Relaxed structures from a DFT study of the aqueous cleavage of the Si-O bond of Si(OH)3-OGe(OH)3 (a cluster model of SiGe's oxide) by acid hydrolysis with H3O⁺; 3 further explicit waters

They can include metastable forms and fragments. Learned potentials proposed many of the starting structures.

The reactants' complex (1 Ge, 15 H, 11 O and 1 Si atoms, charge +1, singlet), relaxed in B3LYP-D4 in a continuum of water:
28
pbc="F F F"
O -0.966 1.506 0.919
Ge -1.938 0.831 -0.419
O -2.835 2.052 -1.321
O -3.029 -0.375 0.255
O -0.851 0.136 -1.63
Si 0.585 -0.61 -1.764
O 1.764 0.2 -0.978
O 0.399 -2.1 -1.091
O 1.04 -0.715 -3.327
O 1.212 2.722 -0.191
O 0.021 -0.42 2.393
O 2.403 -0.68 1.555
O -1.224 -2.298 1.127
H -0.205 2.049 0.583
H -3.484 2.527 -0.774
H -2.523 -1.14 0.622
H 1.628 1.16 -0.763
H 1.117 -2.748 -1.159
H 0.493 -1.221 -3.946
H -0.656 -2.412 0.328
H 1.865 3.147 0.389
H 1.016 3.376 -0.882
H -0.467 -1.222 1.994
H -0.348 0.381 1.892
H 2.307 -0.375 0.621
H 3.041 -0.076 1.966
H 1.016 -0.512 2.106
H -1.382 -3.181 1.495

The products' complex (1 Ge, 15 H, 11 O and 1 Si atoms, charge +1, singlet), relaxed in B3LYP-D4 in a continuum of water:
28
pbc="F F F"
O -1.067 -1.562 -1.54
Ge -0.733 0.077 -2.175
O 0.808 0.738 -1.622
O -0.74 -0.089 -3.931
O -1.981 1.145 -1.494
Si -0.691 1.541 1.873
O -1.4 0.101 2.26
O -0.465 2.338 3.274
O 0.682 1.131 1.085
O -0.559 -2.026 0.975
O 2.803 -1.187 -1.27
O -1.585 2.461 0.878
O 1.872 -1.309 1.226
H -0.723 -2.275 -2.107
H 0.777 0.977 -0.66
H -0.484 0.728 -4.392
H -2.198 0.074 2.81
H -0.181 3.265 3.264
H 1.183 0.31 1.319
H 0.453 -1.853 1.083
H -0.997 -1.274 1.486
H -0.776 -1.879 -0.006
H 2.177 -0.474 -1.531
H 3.688 -0.81 -1.395
H -2.889 0.819 -1.619
H -1.776 2.079 -0.012
H 2.459 -1.72 1.879
H 2.342 -1.327 0.343

An intermediate (1 Ge, 15 H, 11 O and 1 Si atoms, charge +1, singlet), relaxed in B3LYP-D4 in a continuum of water:
28
pbc="F F F"
O -1.055 -2.099 0.593
Ge 0.313 -1.821 -0.509
O 1.771 -2.434 0.241
O 0.204 -2.592 -2.085
O 0.513 -0.013 -0.668
Si -0.799 1.111 -1.106
O -1.639 -0.165 -1.737
O 0.193 1.997 -2.067
O -1.156 1.651 0.395
O -0.484 -0.06 2.458
O -2.3 2.374 -1.673
O 2.556 0.923 0.309
O 2.172 -0.744 2.365
H -1.913 -1.91 0.174
H 1.992 -1.928 1.066
H -0.537 -2.233 -2.604
H -2.567 -0.057 -1.988
H -0.134 2.847 -2.395
H -0.865 1.098 1.161
H 1.243 -0.487 2.588
H -0.992 0.05 3.277
H -0.846 -0.86 2.02
H -3.069 2.417 -1.08
H -2.646 2.338 -2.582
H 1.445 0.406 -0.274
H 3.345 0.716 -0.218
H 2.624 0.38 1.139
H 2.632 -0.904 3.202

An intermediate (1 Ge, 15 H, 11 O and 1 Si atoms, charge +1, singlet), relaxed in B3LYP-D4 in a continuum of water:
28
pbc="F F F"
O 1.081 2.426 1.291
Ge 1.047 0.676 1.468
O 2.589 0.251 2.198
O -0.411 0.297 2.439
O 0.827 -0.027 -0.186
Si 0.356 -1.901 -0.47
O -0.008 -3.551 -0.693
O 0.835 -1.962 1.136
O 1.458 -1.828 -1.708
O -2.274 0.618 0.55
O -1.197 -1.29 -0.769
O 0.452 1.641 -2.192
O -1.208 2.766 -0.349
H 0.285 2.741 0.804
H 2.7 -0.714 2.241
H -0.439 -0.652 2.655
H -0.646 -3.946 -0.083
H 0.828 -2.829 1.566
H 1.531 -2.658 -2.202
H -1.76 0.526 1.407
H 0.718 0.617 -0.951
H -1.889 -0.138 -0.037
H -1.942 1.507 0.149
H -1.834 -1.961 -1.057
H 1.24 2.128 -2.484
H 0.102 1.208 -2.988
H -1.74 3.543 -0.58
H -0.7 2.511 -1.156
